Relaxed point defects in CdZnMn2Te4 (I-42m)

Each is one defect in a periodic cell, named by the atoms that it adds and removes. Nearby atoms may have rearranged, and its site needn't be the most stable one. Unless it was free, the lattice is the bulk crystal's, which may come from another functional.

One Te vacancy (Cd8Mn16Te31Zn8), relaxed in r2SCAN+rVV10:
63
Lattice="-12.5781 0 0 0 -12.5781 0 18.8672 18.8672 12.5254" pbc="T T T"
Zn -3.079 -3.08 0.019
Cd -0.036 -6.276 0.071
Cd -6.275 -0.036 0.071
Cd 0.556 0.555 0.856
Te -1.556 -1.557 1.54
Te -1.552 -8.065 1.638
Te -7.942 -7.943 1.573
Te -4.605 -4.606 1.594
Te 1.644 -4.615 1.591
Te -8.064 -1.553 1.638
Te -4.614 1.643 1.591
Mn 2.756 0.191 2.912
Mn 0.192 2.755 2.911
Mn -3.117 -6.348 3.101
Mn 3.068 -6.322 3.126
Mn -6.348 -3.118 3.101
Mn -0.067 -3.144 3.125
Mn -3.143 -0.067 3.125
Mn -6.322 3.068 3.126
Te 4.771 -4.832 4.637
Te 4.623 1.438 4.567
Te 1.439 4.623 4.567
Te -4.831 4.771 4.637
Te -1.5 -4.84 4.69
Te -4.839 -1.501 4.69
Te 1.465 -1.484 4.652
Te -1.483 1.464 4.652
Cd 3.137 -3.151 6.216
Zn 6.189 0.007 6.219
Cd -3.15 3.136 6.216
Zn 0.007 6.189 6.219
Zn 6.269 6.269 6.247
Zn -0.02 -0.021 6.272
Cd 3.14 3.139 6.278
Cd 9.417 9.416 6.254
Te 7.7 1.55 7.807
Te 1.55 7.699 7.807
Te 7.762 7.762 7.833
Te 1.479 1.479 7.861
Te 4.788 4.788 7.861
Te 11.058 4.766 7.85
Te 4.766 11.058 7.85
Te 11.066 11.066 7.864
Mn 12.638 9.389 9.335
Mn 9.39 12.638 9.335
Mn 12.574 3.139 9.417
Mn 9.344 6.21 9.409
Mn 6.21 9.344 9.409
Mn 3.14 12.573 9.417
Mn 6.347 3.253 9.503
Mn 3.254 6.347 9.503
Te 14.237 4.654 10.949
Te 10.967 7.864 10.88
Te 7.864 10.967 10.88
Te 4.655 14.236 10.949
Te 14.244 10.884 10.959
Te 10.884 14.243 10.959
Te 7.817 4.848 11.173
Te 4.849 7.816 11.173
Zn 9.77 9.77 12.113
Zn 15.803 9.388 12.501
Cd 12.62 12.619 12.513
Zn 9.388 15.802 12.501
